Relaxed crystal structures

CrMn3Sb4 (P2/m), relaxed in r2SCAN:
{"group": "P2/m", "cell": {"a": 5.945, "b": 4.107, "c": 7.123, "beta": 90.06}, "sites": [["Cr", "1a", 0, 0, 0], ["Mn", "1d", 0.5, 0, 0], ["Mn", "1f", 0, 0.5, 0.5], ["Mn", "1h", 0.5, 0.5, 0.5], ["Sb", "2m", 0.2445, 0, 0.667], ["Sb", "2n", 0.2481, 0.5, 0.1659]]}

CrMn3Co2Ge2 (P-4m2), relaxed in r2SCAN:
{"group": "P-4m2", "cell": {"a": 4.103, "c": 5.822}, "sites": [["Cr", "1a", 0, 0, 0], ["Ge", "1b", 0.5, 0.5, 0], ["Mn", "1c", 0.5, 0.5, 0.5], ["Ge", "1d", 0, 0, 0.5], ["Mn", "2g", 0, 0.5, 0.2502], ["Co", "2g", 0, 0.5, 0.7444]]}
